Relaxed structures from a DFT study of these cases:
- tricarbonyl(trimethylenemethane)ruthenium adsorbed on a full inhibitor layer of acetylacetone (enol) (bound by Hacac + OH* → C5H7O2* + H2O; 2.0 per nm²) on amorphous TiO2 with 4.1 OH per nm²
- the reaction O-H* + Ru(tmm)(CO)3 → O-Ru(CO)3(tmm·H)* (Ru(tmm)(CO)3 = tricarbonyl(trimethylenemethane)ruthenium) at a full inhibitor layer of acetylacetone (enol) (bound by Hacac + OH* → C5H7O2* + H2O; 2.0 per nm²) on amorphous TiO2 with 4.1 OH per nm²
- the reaction [C5H7O2]* + Ru(tmm)(CO)3 → [C5H7O2]Ru(tmm)(CO)2* + CO (Ru(tmm)(CO)3 = tricarbonyl(trimethylenemethane)ruthenium) at a full inhibitor layer of acetylacetone (enol) (bound by Hacac + OH* → C5H7O2* + H2O; 2.0 per nm²) on amorphous TiO2 with 4.1 OH per nm²
- the reaction Ru(tmm)(CO)3 → Ru(tmm)(CO)2* + CO (Ru(tmm)(CO)3 = tricarbonyl(trimethylenemethane)ruthenium) at a full inhibitor layer of acetylacetone (enol) (bound by Hacac + OH* → C5H7O2* + H2O; 2.0 per nm²) on amorphous TiO2 with 4.1 OH per nm²
- tricarbonyl(trimethylenemethane)ruthenium adsorbed on a full inhibitor layer of acetylacetone (enol) (bound by Hacac + OH* → C5H7O2* + H2O; 2.0 per nm²), less one molecule per cell, on amorphous TiO2 with 4.1 OH per nm²
- the reaction O-H* + Ru(tmm)(CO)3 → O-Ru(CO)3(tmm·H)* (Ru(tmm)(CO)3 = tricarbonyl(trimethylenemethane)ruthenium) at a full inhibitor layer of acetylacetone (enol) (bound by Hacac + OH* → C5H7O2* + H2O; 2.0 per nm²), less one molecule per cell, on amorphous TiO2 with 4.1 OH per nm²
- the reaction Ru(tmm)(CO)3 → Ru(tmm)(CO)2* + CO (Ru(tmm)(CO)3 = tricarbonyl(trimethylenemethane)ruthenium) at a full inhibitor layer of acetylacetone (enol) (bound by Hacac + OH* → C5H7O2* + H2O; 2.0 per nm²), less one molecule per cell, on amorphous TiO2 with 4.1 OH per nm²
- the reaction [C5H7O2]* + Ru(tmm)(CO)3 → [C5H7O2]Ru(tmm)(CO)2* + CO (Ru(tmm)(CO)3 = tricarbonyl(trimethylenemethane)ruthenium) at a full inhibitor layer of acetylacetone (enol) (bound by Hacac + OH* → C5H7O2* + H2O; 2.0 per nm²), less one molecule per cell, on amorphous TiO2 with 4.1 OH per nm²

They can include metastable forms and reference structures, such as a clean host or a free molecule. Learned potentials proposed many of the starting structures, and made any amorphous part.

A slab (C22H30O81RuTi36), relaxed in r2SCAN+rVV10 with the first 47 atoms held:
170
Lattice="13 0 0 -6.5 11.2583 0 0 0 27.5" pbc="T T F"
O 7.145 3.862 6
O -3.152 5.491 6.403
O 4.19 3.112 6.476
O 3.922 0.177 6.751
Ti 8.773 4.061 6.781
O -2.293 8.465 6.923
O 9.6 2.466 7.042
Ti 5.65 3.967 7.069
Ti -2.344 6.75 7.476
Ti 3.905 1.723 7.724
O 5.365 5.664 7.66
Ti -2.189 10.043 7.885
O -0.652 6.258 7.987
Ti 9.406 1.253 8.396
O 8.118 4.448 8.43
O 4.618 8.38 8.356
O 4.009 11.092 8.418
O 5.609 2.754 8.466
O 7.615 0.843 8.588
O 2.293 1.978 8.579
O -0.467 9.516 8.633
O -3.709 9.711 8.83
Ti 5.281 6.845 9.042
O 4.681 0.531 9.054
O -3.212 6.684 9.059
O 7.301 7.459 9.077
O 1.489 4.777 9.332
O 6.505 10.214 9.357
Ti 4.756 9.804 9.48
Ti 6.247 1.338 9.596
Ti 8.244 5.801 9.605
Ti 0.101 5.889 9.558
Ti -5.105 9.102 9.731
O 9.809 2.031 9.945
O 3.756 6.204 9.909
Ti 1.299 1.832 10.098
Ti 0.307 9.35 10.187
O 2.165 9.78 10.227
O -0.526 1.768 10.281
O 6.402 5.481 10.282
O 0.693 7.411 10.531
Ti 2.87 4.807 10.566
O -1.097 5.112 10.661
O 4.293 3.589 10.766
O 5.373 8.192 10.752
O -0.17 11.157 10.923
O 1.778 0.325 10.963
O 6.801 2.552 11.115
Ti 10.978 1.441 11.208
O 8.896 5.052 11.163
O 1.807 3.085 11.337
O -1.377 9.004 11.28
O 4.404 10.743 11.268
Ti 5.817 4.228 11.417
O -4.427 8.842 11.468
Ti -2.449 4.986 11.834
Ti 2.68 10.122 11.963
O 10.699 3.096 12.149
O 1.926 5.51 12.102
O 8.844 0.758 12.176
O 4.635 5.552 12.262
Ti 1.514 7.302 12.293
Ti 5.084 7.469 12.35
O 3.116 8.109 12.27
Ti -2.834 8.637 12.309
O 0.946 9.347 12.423
O -2.448 6.816 12.49
Ti 2.135 0.064 12.749
Ti 7.546 1.862 12.727
Ti -0.703 10.426 12.679
O -2.675 10.63 12.782
O 6.818 6.953 12.92
O 11.832 1.207 13.149
Ti 1.847 3.392 13.202
O 6.237 3.912 13.342
O 5.541 9.009 13.321
O 6.433 0.687 13.552
O 2.178 1.644 13.565
O -2.146 4.83 13.78
O -5.614 10.429 13.753
Ti -1.485 3.047 13.89
O 0.546 6.906 13.932
Ti 7.315 8.359 13.939
O 3.474 10.32 13.889
Ti 5.325 10.776 13.877
O 0.249 3.641 13.984
O -3.766 8.242 14.034
O -1.073 9.13 13.988
O 8.394 2.754 14.14
Ti 4.688 5.019 14.074
H 0.328 5.969 14.064
O 3.185 4.046 14.238
Ti -2.906 6.524 14.384
O 4.372 6.799 14.364
O 8.574 5.673 14.946
H 7.596 0.37 15.003
Ti 7.407 4.333 14.954
O 1.534 8.933 15.296
Ti -0.26 8.228 15.356
O 10.764 2.599 15.46
O 8.351 0.43 15.623
O 5.844 5.108 15.572
O -1.706 7.023 15.575
O 6.717 7.942 15.557
Ti 2.925 9.878 15.677
O 5.187 11.005 15.706
Ti 9.059 2.167 15.967
Ti 5.092 7.15 16.084
O 4.156 8.642 16.316
H 5.64 10.345 16.253
O 7.887 3.42 16.488
O -0.671 9.704 16.591
H 2.539 3.386 16.682
O 3.517 5.966 16.725
H -3.159 11.129 16.706
H -3.352 9.329 17.011
O 0.345 7.256 17.086
H 1.436 4.653 17.188
C -3.73 10.332 17.167
H 1.508 1.419 17.28
C -5.125 10.52 17.379
C 2.325 4.096 17.488
C 3.496 5.025 17.573
O 2.736 10.343 17.644
C 0.977 0.59 17.729
O 9.629 1.714 17.735
H 5.29 0.638 17.77
C -0.385 9.921 17.824
H 7.042 0.534 17.932
O 5.799 6.683 17.881
H -0.061 0.766 17.979
H 7.545 8.457 17.97
C 7.227 9.48 18.117
C 6.095 0.09 18.258
C 0.302 7.614 18.297
H 2.157 3.545 18.413
H 6.189 9.61 18.406
H -1.24 3.04 18.485
C 4.51 4.816 18.522
C 5.611 5.656 18.628
C 10.388 1.456 18.73
H 3.689 8.192 18.693
C -0.024 8.916 18.711
C 3.4 10.297 18.719
H 7.576 5.077 19.103
H 0.096 5.671 19.133
H 4.424 3.983 19.204
H 1.724 6.328 19.224
H 6.025 0.189 19.339
C 10.502 0.184 19.277
C 11.149 2.617 19.287
C 0.666 6.582 19.324
Ru -4.376 10.749 19.309
C 3.515 8.982 19.424
H 10.449 3.397 19.595
C 6.681 5.402 19.642
C 3.289 0.917 19.811
H 0.064 9.163 19.759
H 2.554 8.775 19.905
H -1.218 2.334 20.126
C -3.409 9.296 20.099
H 11.095 0.069 20.172
O 3.932 1.803 20.154
H 6.933 6.33 20.158
H 4.294 8.984 20.186
H 0.474 6.928 20.338
H 6.398 4.635 20.359
O -2.858 8.402 20.555
C -5.576 11.028 20.756
O -6.326 11.181 21.612

A slab (C22H30O81RuTi36), relaxed in r2SCAN+rVV10 with the first 47 atoms held:
170
Lattice="13 0 0 -6.5 11.2583 0 0 0 27.5" pbc="T T F"
O 7.145 3.862 6
O -3.152 5.491 6.403
O 4.19 3.112 6.476
O 3.922 0.177 6.751
Ti 8.773 4.061 6.781
O -2.293 8.465 6.923
O 9.6 2.466 7.042
Ti 5.65 3.967 7.069
Ti -2.344 6.75 7.476
Ti 3.905 1.723 7.724
O 5.365 5.664 7.66
Ti -2.189 10.043 7.885
O -0.652 6.258 7.987
Ti 9.406 1.253 8.396
O 8.118 4.448 8.43
O 4.618 8.38 8.356
O 4.009 11.092 8.418
O 5.609 2.754 8.466
O 7.615 0.843 8.588
O 2.293 1.978 8.579
O -0.467 9.516 8.633
O -3.709 9.711 8.83
Ti 5.281 6.845 9.042
O 4.681 0.531 9.054
O -3.212 6.684 9.059
O 7.301 7.459 9.077
O 1.489 4.777 9.332
O 6.505 10.214 9.357
Ti 4.756 9.804 9.48
Ti 6.247 1.338 9.596
Ti 8.244 5.801 9.605
Ti 0.101 5.889 9.558
Ti -5.105 9.102 9.731
O 9.809 2.031 9.945
O 3.756 6.204 9.909
Ti 1.299 1.832 10.098
Ti 0.307 9.35 10.187
O 2.165 9.78 10.227
O -0.526 1.768 10.281
O 6.402 5.481 10.282
O 0.693 7.411 10.531
Ti 2.87 4.807 10.566
O -1.097 5.112 10.661
O 4.293 3.589 10.766
O 5.373 8.192 10.752
O -0.17 11.157 10.923
O 1.778 0.325 10.963
O 6.799 2.552 11.119
Ti 10.98 1.438 11.207
O 8.897 5.049 11.162
O 1.803 3.089 11.334
O -1.369 8.992 11.273
O 4.398 10.742 11.263
Ti 5.814 4.23 11.418
O -4.418 8.824 11.46
Ti -2.45 4.979 11.834
Ti 2.687 10.116 11.964
O 1.919 5.514 12.101
O 8.844 0.749 12.187
O 10.695 3.088 12.153
O 4.624 5.558 12.257
Ti 1.508 7.304 12.294
O 3.114 8.116 12.274
Ti -2.825 8.628 12.304
Ti 5.079 7.476 12.351
O 0.948 9.348 12.426
O -2.442 6.806 12.49
Ti 2.152 0.074 12.745
Ti 7.543 1.854 12.727
Ti -0.704 10.427 12.675
O -2.662 10.628 12.753
O 6.811 6.949 12.915
O 11.837 1.205 13.151
Ti 1.83 3.402 13.202
O 6.215 3.918 13.344
O 5.543 9.017 13.315
O 6.427 0.682 13.554
O 2.165 1.657 13.557
O -5.594 10.417 13.718
O -2.17 4.817 13.785
Ti -1.501 3.036 13.899
O 0.538 6.903 13.93
Ti 7.319 8.359 13.921
O 3.495 10.337 13.929
Ti 5.359 10.783 13.901
O 0.229 3.644 13.984
O -3.765 8.236 14.026
O -1.083 9.116 13.978
O 8.366 2.751 14.147
Ti 4.67 5.027 14.068
H 0.334 5.963 14.066
O 3.166 4.06 14.239
Ti -2.918 6.515 14.381
O 4.36 6.814 14.356
Ti 7.387 4.339 14.948
O 8.557 5.677 14.943
H 7.568 0.378 15.006
Ti -0.29 8.216 15.349
O 1.51 8.932 15.308
O 10.724 2.57 15.457
O 6.717 7.965 15.549
O 8.317 0.431 15.636
O 5.829 5.128 15.562
O -1.716 7.004 15.578
Ti 2.896 9.876 15.679
O 5.37 11.024 15.717
O -3.349 11.081 15.808
Ti 9.025 2.167 15.982
Ti 5.088 7.169 16.068
H 5.738 10.302 16.248
O 4.164 8.672 16.309
O 7.852 3.434 16.486
O -0.723 9.663 16.607
O 3.509 5.983 16.718
H 2.591 3.279 16.799
C -3.827 11.152 16.841
H 1.468 4.61 17.069
O 0.351 7.23 17.073
C 2.334 4.096 17.484
C 3.504 5.027 17.548
H 7.468 8.704 17.552
O 2.751 10.382 17.638
H 5.238 0.587 17.737
O 9.544 1.748 17.777
O -0.225 2.057 17.823
C -0.43 9.878 17.837
O 5.803 6.688 17.853
H 6.973 0.498 18.028
C 0.543 1.255 18.097
C 6.009 0.044 18.282
C 0.325 7.583 18.283
C 7.131 9.358 18.345
H 6.061 9.53 18.393
H 2.103 3.664 18.457
C 4.54 4.798 18.471
C 5.64 5.638 18.573
H -3.308 8.686 18.611
Ru -4.639 11.215 18.586
H 3.689 8.245 18.673
C -0.027 8.876 18.712
C 3.292 10.336 18.776
C 10.008 1.529 18.943
H 7.607 5.014 18.953
H 10.937 3.427 19.125
H 4.471 3.948 19.133
H 0.191 5.628 19.107
H 1.798 6.333 19.178
C 0.735 6.555 19.298
H 5.857 0.135 19.356
C 3.48 9 19.43
C -3.699 9.336 19.386
C 10.16 0.25 19.466
C 3.036 1.16 19.468
C 6.746 5.352 19.538
C -5.115 9.438 19.554
C 10.359 2.743 19.746
H 0.079 9.123 19.76
H 2.54 8.731 19.92
H 9.433 3.257 20.02
O 3.721 1.837 20.096
H 7.04 6.269 20.051
H 4.267 9.016 20.184
H -3.055 9.498 20.242
H 6.478 4.58 20.257
H 0.552 6.887 20.318
H 10.57 0.155 20.462
C -5.552 10.442 20.476
H 10.911 2.495 20.65
H 6.386 10.645 20.552
H -4.964 10.629 21.367

A slab (C22H30O81RuTi36), relaxed in r2SCAN+rVV10 with the first 47 atoms held:
170
Lattice="13 0 0 -6.5 11.2583 0 0 0 27.5" pbc="T T F"
O 7.145 3.862 6
O -3.152 5.491 6.403
O 4.19 3.112 6.476
O 3.922 0.177 6.751
Ti 8.773 4.061 6.781
O -2.293 8.465 6.923
O 9.6 2.466 7.042
Ti 5.65 3.967 7.069
Ti -2.344 6.75 7.476
Ti 3.905 1.723 7.724
O 5.365 5.664 7.66
Ti -2.189 10.043 7.885
O -0.652 6.258 7.987
Ti 9.406 1.253 8.396
O 8.118 4.448 8.43
O 4.618 8.38 8.356
O 4.009 11.092 8.418
O 5.609 2.754 8.466
O 7.615 0.843 8.588
O 2.293 1.978 8.579
O -0.467 9.516 8.633
O -3.709 9.711 8.83
Ti 5.281 6.845 9.042
O 4.681 0.531 9.054
O -3.212 6.684 9.059
O 7.301 7.459 9.077
O 1.489 4.777 9.332
O 6.505 10.214 9.357
Ti 4.756 9.804 9.48
Ti 6.247 1.338 9.596
Ti 8.244 5.801 9.605
Ti 0.101 5.889 9.558
Ti -5.105 9.102 9.731
O 9.809 2.031 9.945
O 3.756 6.204 9.909
Ti 1.299 1.832 10.098
Ti 0.307 9.35 10.187
O 2.165 9.78 10.227
O -0.526 1.768 10.281
O 6.402 5.481 10.282
O 0.693 7.411 10.531
Ti 2.87 4.807 10.566
O -1.097 5.112 10.661
O 4.293 3.589 10.766
O 5.373 8.192 10.752
O -0.17 11.157 10.923
O 1.778 0.325 10.963
O 6.806 2.551 11.109
Ti 10.978 1.444 11.209
O 8.896 5.061 11.167
O 1.808 3.085 11.335
O -1.372 9.007 11.292
O 4.409 10.739 11.281
Ti 5.821 4.222 11.411
O -4.427 8.841 11.466
Ti -2.448 4.993 11.836
Ti 2.674 10.127 11.965
O 10.701 3.102 12.143
O 1.926 5.51 12.105
O 8.849 0.762 12.174
O 4.637 5.547 12.258
Ti 1.517 7.303 12.293
Ti 5.08 7.462 12.345
O 3.118 8.107 12.266
Ti -2.839 8.64 12.31
O 0.949 9.348 12.428
O -2.437 6.824 12.495
Ti 2.13 0.059 12.749
Ti 7.553 1.872 12.729
Ti -0.701 10.431 12.684
O -2.676 10.626 12.789
O 6.816 6.946 12.924
O 11.832 1.213 13.141
Ti 1.847 3.388 13.199
O 6.248 3.905 13.331
O 5.532 8.995 13.322
O 6.443 0.695 13.55
O 2.163 1.637 13.565
O -5.626 10.421 13.744
O -2.151 4.833 13.78
Ti 5.31 10.769 13.844
Ti -1.48 3.054 13.884
Ti 7.307 8.35 13.946
O 3.462 10.314 13.895
O 0.252 3.65 13.982
O 0.575 6.934 13.951
O -3.769 8.246 14.034
O -1.052 9.155 14.02
O 8.412 2.763 14.135
Ti 4.692 5.011 14.065
H 0.397 5.994 14.116
O 3.197 4.027 14.225
Ti -2.896 6.533 14.389
O 4.361 6.784 14.366
Ti 7.423 4.339 14.938
H 7.631 0.381 15.024
O 8.581 5.686 14.951
Ti -0.252 8.24 15.379
O 1.525 8.994 15.374
O 10.783 2.604 15.457
O 5.86 5.11 15.554
O -1.698 7.026 15.581
O 6.693 7.936 15.562
O 8.375 0.451 15.656
Ti 2.961 9.894 15.711
O 5.172 10.976 15.68
Ti 9.076 2.191 15.979
Ti 5.086 7.118 16.089
H 5.694 10.356 16.215
O 4.125 8.591 16.337
O 7.887 3.438 16.479
H 2.792 3.12 16.67
O 3.551 5.856 16.725
O -0.692 9.604 16.715
H 1.594 4.353 17.034
O 0.423 7.139 17.026
H 2.361 0.575 17.121
H -2.734 10.639 17.058
C 2.493 3.867 17.413
C -4.669 9.761 17.431
C -3.752 10.849 17.359
C 3.604 4.867 17.515
H -3.108 8.275 17.634
H 6.892 0.554 17.733
O 9.666 1.81 17.748
O 2.896 10.438 17.669
H -6.355 11.086 17.774
O 5.816 6.65 17.887
C -4.133 8.521 17.889
C -0.215 9.811 17.898
H 8.182 7.695 18.033
C 7.045 10.098 17.963
H 6.329 9.302 18.136
H -1.093 3.131 18.181
C 0.567 7.499 18.224
H 5.23 0.376 18.289
H 2.303 3.36 18.359
C 4.655 4.666 18.427
C -0.263 11.224 18.38
C 10.555 1.587 18.643
C 5.704 5.566 18.571
H 3.906 8.315 18.723
C 0.322 8.809 18.683
C 3.62 10.423 18.705
H 7.711 5.086 18.974
H 0.608 5.508 18.981
C 11.366 2.769 19.062
H 4.636 3.788 19.058
H 2.141 6.363 19.089
C 10.745 0.33 19.197
C 1.059 6.474 19.203
H 6.581 0.055 19.408
H 10.702 3.577 19.376
C 3.794 9.129 19.438
C 6.805 5.308 19.548
Ru -4.313 10.149 19.452
H 0.565 9.046 19.708
H -0.929 2.532 19.855
H 11.438 0.233 20.021
H 2.88 8.94 20.008
C 1.806 0.63 20.131
H 6.999 6.203 20.14
H 4.633 9.154 20.131
H 6.589 4.467 20.203
H 0.847 6.76 20.232
C -2.632 9.954 20.349
O 1.56 1.69 20.497
C 7.722 9.13 20.736
O -1.681 9.827 20.975
O 7.092 8.519 21.475

A slab (C15H24O78Ti36), relaxed in r2SCAN+rVV10 with the first 47 atoms held:
153
Lattice="13 0 0 -6.5 11.2583 0 0 0 27.5" pbc="T T F"
O 7.145 3.862 6
O -3.152 5.491 6.403
O 4.19 3.112 6.476
O 3.922 0.177 6.751
Ti 8.773 4.061 6.781
O -2.293 8.465 6.923
O 9.6 2.466 7.042
Ti 5.65 3.967 7.069
Ti -2.344 6.75 7.476
Ti 3.905 1.723 7.724
O 5.365 5.664 7.66
Ti -2.189 10.043 7.885
O -0.652 6.258 7.987
Ti 9.406 1.253 8.396
O 8.118 4.448 8.43
O 4.618 8.38 8.356
O 4.009 11.092 8.418
O 5.609 2.754 8.466
O 7.615 0.843 8.588
O 2.293 1.978 8.579
O -0.467 9.516 8.633
O -3.709 9.711 8.83
Ti 5.281 6.845 9.042
O 4.681 0.531 9.054
O -3.212 6.684 9.059
O 7.301 7.459 9.077
O 1.489 4.777 9.332
O 6.505 10.214 9.357
Ti 4.756 9.804 9.48
Ti 6.247 1.338 9.596
Ti 8.244 5.801 9.605
Ti 0.101 5.889 9.558
Ti -5.105 9.102 9.731
O 9.809 2.031 9.945
O 3.756 6.204 9.909
Ti 1.299 1.832 10.098
Ti 0.307 9.35 10.187
O 2.165 9.78 10.227
O -0.526 1.768 10.281
O 6.402 5.481 10.282
O 0.693 7.411 10.531
Ti 2.87 4.807 10.566
O -1.097 5.112 10.661
O 4.293 3.589 10.766
O 5.373 8.192 10.752
O -0.17 11.157 10.923
O 1.778 0.325 10.963
O 6.802 2.55 11.12
Ti 10.978 1.434 11.202
O 8.896 5.049 11.163
O 1.808 3.087 11.333
O -1.38 9.006 11.266
O 4.4 10.739 11.268
Ti 5.816 4.23 11.417
O -4.408 8.849 11.462
Ti -2.452 4.988 11.833
Ti 2.68 10.12 11.967
O 10.713 3.093 12.135
O 1.924 5.51 12.102
O 8.847 0.765 12.178
O 4.64 5.555 12.261
Ti 1.518 7.303 12.293
O 3.116 8.113 12.265
Ti -2.819 8.639 12.318
Ti 5.089 7.479 12.36
O 0.945 9.352 12.424
O -2.438 6.809 12.499
Ti 2.128 0.054 12.746
Ti 7.554 1.87 12.732
Ti -0.704 10.435 12.67
O -2.672 10.642 12.776
O 6.819 6.964 12.928
O 11.831 1.195 13.154
Ti 1.836 3.388 13.196
O 6.239 3.914 13.344
O 5.517 8.999 13.364
O 6.442 0.688 13.553
O 2.151 1.639 13.556
O -5.628 10.424 13.746
O -2.197 4.806 13.791
Ti -1.498 3.057 13.879
O -1.107 9.093 13.935
O 3.452 10.319 13.901
Ti 5.318 10.787 13.906
O 0.23 3.645 13.973
O 0.59 6.93 13.956
O -3.777 8.238 14.038
Ti 7.299 8.362 13.972
O 8.411 2.77 14.148
Ti 4.675 5.02 14.072
H 0.392 5.993 14.107
O 3.174 4.037 14.228
Ti -2.92 6.53 14.388
O 4.358 6.792 14.36
H 7.561 0.404 15.036
Ti 7.389 4.348 14.951
O 8.559 5.679 14.958
Ti -0.298 8.249 15.345
O 1.447 9.04 15.346
O 10.8 2.517 15.464
O 5.827 5.109 15.572
O -1.683 6.973 15.557
O 6.702 7.918 15.581
O 8.306 0.474 15.668
Ti 2.904 9.917 15.693
O 5.124 11.13 15.713
H 11.555 0.836 15.865
Ti 9.033 2.192 15.975
Ti 5.068 7.165 16.086
O 4.097 8.643 16.264
O 7.859 3.433 16.495
H 2.43 3.37 16.65
O -0.901 9.66 16.563
O 3.471 5.953 16.696
O 0.356 7.329 17.095
H 1.373 4.673 17.173
C 2.252 4.092 17.453
C 3.444 4.997 17.525
H 6.18 0.764 17.718
O 9.669 1.79 17.735
O 2.822 10.419 17.663
C -0.628 9.936 17.786
H 4.493 0.295 17.882
O 5.734 6.666 17.887
H -1.08 3.108 18.104
C 5.505 0.062 18.217
C 0.392 7.756 18.28
H 2.085 3.548 18.383
C 4.473 4.756 18.453
C 10.597 1.536 18.583
C 5.568 5.601 18.582
C 3.614 10.382 18.645
H 3.727 8.26 18.667
C -0.035 9.041 18.664
C 11.43 2.706 18.997
H 7.52 4.942 18.98
C 10.806 0.268 19.097
H 4.399 3.896 19.104
H 1.953 6.549 19.081
H 5.589 0.195 19.293
H 0.339 5.886 19.283
C 0.92 6.81 19.319
H 10.785 3.498 19.383
C 3.774 9.085 19.375
C 6.661 5.298 19.557
H -0.82 2.44 19.739
H 0.094 9.342 19.694
H 11.546 0.147 19.876
H 4.699 9.044 19.946
H 6.968 6.21 20.071
H 2.932 8.986 20.068
H 6.377 4.532 20.275
H 0.874 7.228 20.323

A slab (C22H30O81RuTi36), relaxed in r2SCAN+rVV10 with the first 47 atoms held:
170
Lattice="13 0 0 -6.5 11.2583 0 0 0 27.5" pbc="T T F"
O 7.145 3.862 6
O -3.152 5.491 6.403
O 4.19 3.112 6.476
O 3.922 0.177 6.751
Ti 8.773 4.061 6.781
O -2.293 8.465 6.923
O 9.6 2.466 7.042
Ti 5.65 3.967 7.069
Ti -2.344 6.75 7.476
Ti 3.905 1.723 7.724
O 5.365 5.664 7.66
Ti -2.189 10.043 7.885
O -0.652 6.258 7.987
Ti 9.406 1.253 8.396
O 8.118 4.448 8.43
O 4.618 8.38 8.356
O 4.009 11.092 8.418
O 5.609 2.754 8.466
O 7.615 0.843 8.588
O 2.293 1.978 8.579
O -0.467 9.516 8.633
O -3.709 9.711 8.83
Ti 5.281 6.845 9.042
O 4.681 0.531 9.054
O -3.212 6.684 9.059
O 7.301 7.459 9.077
O 1.489 4.777 9.332
O 6.505 10.214 9.357
Ti 4.756 9.804 9.48
Ti 6.247 1.338 9.596
Ti 8.244 5.801 9.605
Ti 0.101 5.889 9.558
Ti -5.105 9.102 9.731
O 9.809 2.031 9.945
O 3.756 6.204 9.909
Ti 1.299 1.832 10.098
Ti 0.307 9.35 10.187
O 2.165 9.78 10.227
O -0.526 1.768 10.281
O 6.402 5.481 10.282
O 0.693 7.411 10.531
Ti 2.87 4.807 10.566
O -1.097 5.112 10.661
O 4.293 3.589 10.766
O 5.373 8.192 10.752
O -0.17 11.157 10.923
O 1.778 0.325 10.963
O 6.775 2.561 11.13
Ti 10.988 1.411 11.204
O 8.885 5.034 11.157
O 4.373 10.732 11.239
O 1.821 3.09 11.321
O -1.376 8.992 11.272
Ti 5.791 4.267 11.449
O -4.423 8.788 11.449
Ti -2.464 4.964 11.823
Ti 2.702 10.096 11.947
O 10.674 3.05 12.134
O 1.933 5.516 12.093
O 8.839 0.697 12.226
O 4.609 5.61 12.29
Ti 1.498 7.306 12.287
O 3.11 8.147 12.327
Ti -2.844 8.606 12.305
Ti 5.074 7.554 12.382
O 0.939 9.331 12.41
O -2.456 6.786 12.471
Ti 2.172 0.123 12.749
Ti 7.505 1.798 12.699
Ti -0.72 10.389 12.67
O -2.67 10.615 12.769
O 6.79 6.969 12.897
O 11.888 1.196 13.19
Ti 1.834 3.461 13.175
O 5.553 9.081 13.342
O 6.168 3.959 13.37
O 6.371 0.66 13.546
O 2.166 1.711 13.58
O -5.494 10.411 13.721
Ti -1.508 2.987 13.837
O 0.187 3.751 13.815
O -2.252 4.774 13.757
O 0.458 6.819 13.835
H 0.251 5.871 13.925
Ti 7.318 8.377 13.885
O -3.762 8.213 14.012
O -1.083 9.091 13.988
O 8.272 2.707 14.124
Ti 4.649 5.078 14.107
O 3.582 10.437 14.193
Ti 5.478 10.836 14.183
O 3.129 4.13 14.279
Ti -2.964 6.469 14.359
O 4.322 6.844 14.477
O 8.505 5.663 14.949
H 7.423 0.326 15.007
Ti 7.343 4.323 14.973
O 1.474 8.842 15.204
Ti -0.291 8.096 15.295
H 0.74 1.959 15.45
O 10.643 2.509 15.369
O -1.74 6.916 15.54
O 6.695 7.971 15.495
O 5.821 5.12 15.611
O 8.142 0.371 15.672
Ti 2.765 9.851 15.747
O 5.898 11.108 15.844
Ti 8.958 2.09 15.896
Ti 5.089 7.265 16.149
C 0.537 2.541 16.346
H 1.183 3.424 16.303
H -0.5 2.859 16.369
O 4.137 8.747 16.389
O 7.866 3.384 16.492
H 2.675 1.069 16.6
O -0.816 9.277 16.77
O 0.452 6.886 16.85
O -4.095 8.614 17.044
H 3.698 3.307 17.14
C -4.979 9.33 17.104
O 3.959 5.999 17.251
C 2.096 1.028 17.518
C 0.892 1.764 17.555
O 9.559 1.555 17.663
O 2.347 10.119 17.726
Ru -6.103 10.801 17.709
O 6.254 7.159 17.858
C 4.357 5.077 18.039
C -0.094 6.771 17.98
C -1.142 8.987 17.974
C 3.522 3.842 18.08
H 2.463 4.09 18.102
H 0.137 4.666 18.172
H -2.539 10.554 18.19
H 2.677 0.885 18.42
H -1.025 2.049 18.446
C 5.418 9.824 18.474
C -0.046 1.609 18.598
C -0.937 7.745 18.554
C 6.386 6.238 18.72
C 5.516 5.151 18.811
C 0.258 5.558 18.79
C -1.717 10.121 18.758
C 9.095 1.55 18.864
H 3.78 3.189 18.912
H 8.395 3.532 18.932
C 2.139 10.366 18.934
H -0.955 10.9 18.858
H 8.477 6.362 19.049
H 1.311 5.621 19.075
O 4.743 9.303 19.233
H 1.957 8.276 19.319
C -5.322 10.5 19.349
C 8.69 0.4 19.513
C 9.041 2.886 19.534
H 10.034 3.343 19.528
H 5.736 4.352 19.504
H 0.266 1.5 19.63
C 7.56 6.375 19.644
H -1.289 7.587 19.564
H -0.349 5.469 19.69
H -2.063 9.817 19.744
C 1.81 9.216 19.846
H 7.514 7.348 20.141
H 0.773 9.285 20.181
H 7.596 5.587 20.394
O -4.85 10.284 20.374
H 8.41 0.484 20.555
H 8.668 2.827 20.555
H 2.448 9.252 20.73
